Relaxed structures from a DFT study of AlI3 adsorbed on hydroxylated α-Al2O3(0001), with 15.3 bridging OH per nm²

They can include metastable forms and reference structures, such as a clean host or a free molecule. Learned potentials proposed many of the starting structures, and made any amorphous part.

The free adsorbate (AlI3), relaxed in r2SCAN+rVV10:
4
AlI3
Al 0 0 0
I -2.333 -0.756 -0.042
I 1.273 -0.063 2.096
I 1.06 0.82 -2.054

A slab (Al49H21O84), relaxed in r2SCAN+rVV10 with the first 35 atoms held:
154
Lattice="12.5758 0 0 -6.2879 10.891 0 0 0 24" pbc="T T F"
Al 0.001 0 5
Al 8.085 1.556 5
Al 3.594 3.112 5
Al -0.897 4.668 5
Al 7.187 6.224 5
Al 2.696 7.78 5
Al -1.796 9.335 5
O 11.002 0.59 5.137
O 1.299 1.069 5.137
O 3.871 1.453 5.137
O 6.511 2.146 5.137
O 9.383 2.625 5.137
O -0.621 3.009 5.137
O 2.019 3.702 5.137
O 4.892 4.181 5.137
O 7.464 4.565 5.137
O -2.472 5.258 5.137
O 0.401 5.737 5.137
O 2.972 6.121 5.137
O 5.612 6.814 5.137
O -4.091 7.293 5.137
O -1.519 7.677 5.137
O 1.121 8.369 5.137
O 3.994 8.848 5.137
O 6.565 9.233 5.137
O -3.37 9.925 5.137
O -0.498 10.404 5.137
O 2.074 10.789 5.137
Al 5.391 1.038 6.002
Al 0.899 2.594 6.002
Al 8.984 4.149 6.002
Al 4.492 5.705 6.002
Al 0.001 7.261 6.002
Al -4.49 8.817 6.002
Al 3.594 10.373 6.002
Al 2.696 0.521 6.284
Al 10.781 2.076 6.28
Al 6.287 3.63 6.281
Al 1.798 5.185 6.282
Al -2.693 6.743 6.281
Al 5.392 8.299 6.28
Al 0.897 9.855 6.28
O 4.276 0.067 7.277
O 6.792 0.56 7.274
O 9.599 0.935 7.28
O -0.219 1.621 7.281
O 2.295 2.114 7.28
O 5.106 2.49 7.28
O 7.871 3.18 7.282
O 10.384 3.671 7.281
O 0.612 4.044 7.277
O 3.38 4.735 7.28
O 5.892 5.228 7.279
O 8.702 5.602 7.282
O -1.114 6.288 7.28
O 1.401 6.783 7.278
O 4.211 7.159 7.279
O 6.97 7.842 7.28
O -3.093 8.337 7.28
O -0.284 8.711 7.276
O 2.48 9.403 7.281
O 4.992 9.896 7.279
O -4.776 10.266 7.28
Al 0.004 0.002 8.146
Al 8.083 1.556 8.144
Al 7.189 6.224 8.143
Al 2.698 7.779 8.143
Al 3.592 3.108 8.164
Al -0.893 4.666 8.151
Al -1.797 9.339 8.151
Al 5.376 1.042 8.617
Al 0.903 2.589 8.621
Al 8.989 4.151 8.612
Al 4.488 5.699 8.609
Al -0.004 7.264 8.608
Al -4.483 8.823 8.618
Al 3.594 10.378 8.608
O -0.67 10.299 9.45
O 8.369 0.126 9.468
O 11.182 0.469 9.482
O 1.1 0.957 9.471
O 3.867 1.679 9.47
O 6.699 2.037 9.461
O 9.207 2.523 9.473
O -0.617 3.225 9.476
O 2.203 3.61 9.452
O 4.707 4.079 9.467
O 7.465 4.787 9.463
O -2.283 5.146 9.473
O 0.218 5.634 9.461
O 2.979 6.356 9.466
O 5.787 6.696 9.482
O 8.29 7.19 9.48
O -1.518 7.901 9.461
O 1.306 8.263 9.46
O 3.807 8.75 9.469
O 6.554 9.425 9.458
O -3.183 9.818 9.472
Al 10.791 2.066 10.393
Al 6.278 3.626 10.387
Al 1.808 5.191 10.381
Al -2.682 6.751 10.398
Al 5.376 8.289 10.377
Al 0.899 9.86 10.384
Al 2.697 0.531 10.483
Al 8.06 1.579 10.706
Al 3.562 3.12 10.743
Al -0.902 4.689 10.72
Al 7.191 6.226 10.703
Al 2.656 7.803 10.704
Al -1.8 9.372 10.71
Al -6.262 10.87 10.698
O 6.942 0.451 11.602
O 9.583 1.136 11.632
O -0.388 1.507 11.617
O 2.458 2.007 11.609
O 5.12 2.66 11.552
O 7.671 3.103 11.624
O -2.014 3.55 11.632
H 8.415 3.73 11.631
O 0.642 4.229 11.576
O 3.174 4.666 11.619
O 6.059 5.112 11.628
O 8.722 5.762 11.572
O -1.315 6.211 11.628
O 1.546 6.675 11.605
O 4.172 7.383 11.647
O -2.945 8.25 11.592
O -0.265 8.878 11.56
O 2.275 9.329 11.624
O 5.183 9.766 11.645
O -4.764 10.459 11.61
O -2.187 10.873 11.612
H 4.821 0.627 11.674
H 1.546 2.312 11.71
H 3.938 5.261 11.67
H -0.566 6.831 11.66
O 6.744 7.717 11.662
H -4.513 9.528 11.699
H 3.012 9.961 11.658
H 7.333 0.17 12.432
H 6.472 4.749 12.416
H 1.971 6.389 12.418
H 6.229 7.367 12.394
H 4.128 7.936 12.432
H 5.709 9.514 12.41
H 11.832 1.231 12.464
H 9.56 1.624 12.459
H 5.233 2.824 12.487
H -1.562 3.34 12.452
H 0.797 4.539 12.468
H 8.895 6.04 12.47
H -2.613 8.024 12.463
H -0.12 9.157 12.463
